Relaxed crystal structures

WIrB (Pnma), relaxed in r2SCAN:
{"group": "Pnma", "cell": {"a": 6.188, "b": 3.409, "c": 6.788}, "sites": [["W", "4c", 0.023, 0.25, 0.6649], ["Ir", "4c", 0.1547, 0.25, 0.0569], ["B", "4c", 0.7608, 0.25, 0.1299]]}

WRuB (Pnma), no spin, relaxed in r2SCAN:
{"group": "Pnma", "cell": {"a": 6.851, "b": 2.922, "c": 7.011}, "sites": [["W", "4c", 0.0261, 0.25, 0.6634], ["Ru", "4c", 0.1655, 0.25, 0.0424], ["B", "4c", 0.7498, 0.25, 0.1593]]}

W4Re3B3 (P63mc), no spin, relaxed in r2SCAN:
{"group": "P6_3mc", "cell": {"a": 7.604, "c": 4.944}, "sites": [["W", "6c", 0.4552, 0.5448, 0.318], ["Re", "6c", 0.1211, 0.8789, 0.017], ["W", "2b", "1/3", "2/3", 0.8499], ["B", "6c", 0.1869, 0.8131, 0.6106]]}

W4Os3B3 (P63mc), no spin, relaxed in r2SCAN:
{"group": "P6_3mc", "cell": {"a": 7.587, "c": 4.914}, "sites": [["W", "6c", 0.4549, 0.5451, 0.318], ["Os", "6c", 0.1197, 0.8803, 0.0124], ["W", "2b", "1/3", "2/3", 0.8583], ["B", "6c", 0.1866, 0.8134, 0.6134]]}

WRe2B (Pnma), no spin, relaxed in r2SCAN:
{"group": "Pnma", "cell": {"a": 5.591, "b": 7.394, "c": 4.891}, "sites": [["W", "4c", 0.0253, 0.25, 0.8531], ["Re", "8d", 0.1801, 0.0584, 0.3426], ["B", "4c", 0.8845, 0.25, 0.4155]]}

WRe2B (Pnma), relaxed in r2SCAN:
{"group": "Pnma", "cell": {"a": 5.591, "b": 7.394, "c": 4.891}, "sites": [["W", "4c", 0.0253, 0.25, 0.8531], ["Re", "8d", 0.1801, 0.0584, 0.3425], ["B", "4c", 0.8845, 0.25, 0.4155]]}

W3B (Pnma), no spin, relaxed in r2SCAN:
{"group": "Pnma", "cell": {"a": 5.831, "b": 7.367, "c": 4.955}, "sites": [["W", "4c", 0.0245, 0.25, 0.8581], ["W", "8d", 0.1764, 0.0556, 0.3432], ["B", "4c", 0.8769, 0.25, 0.4304]]}

W2Re3B2 (C2/c), relaxed in r2SCAN:
{"group": "C2/c", "cell": {"a": 12.804, "b": 4.902, "c": 5.584, "beta": 97.1}, "sites": [["W", "8f", 0.0986, 0.0977, 0.4291], ["Re", "8f", 0.2199, 0.5907, 0.3109], ["Re", "4e", 0, 0.594, 0.25], ["B", "8f", 0.1113, 0.3284, 0.08]]}

W3Re2B2 (C2/c), no spin, relaxed in r2SCAN:
{"group": "C2/c", "cell": {"a": 13.034, "b": 4.859, "c": 5.63, "beta": 97.19}, "sites": [["W", "8f", 0.1022, 0.0975, 0.4261], ["Re", "8f", 0.2206, 0.5888, 0.3124], ["W", "4e", 0, 0.6041, 0.25], ["B", "8f", 0.1136, 0.3317, 0.0808]]}
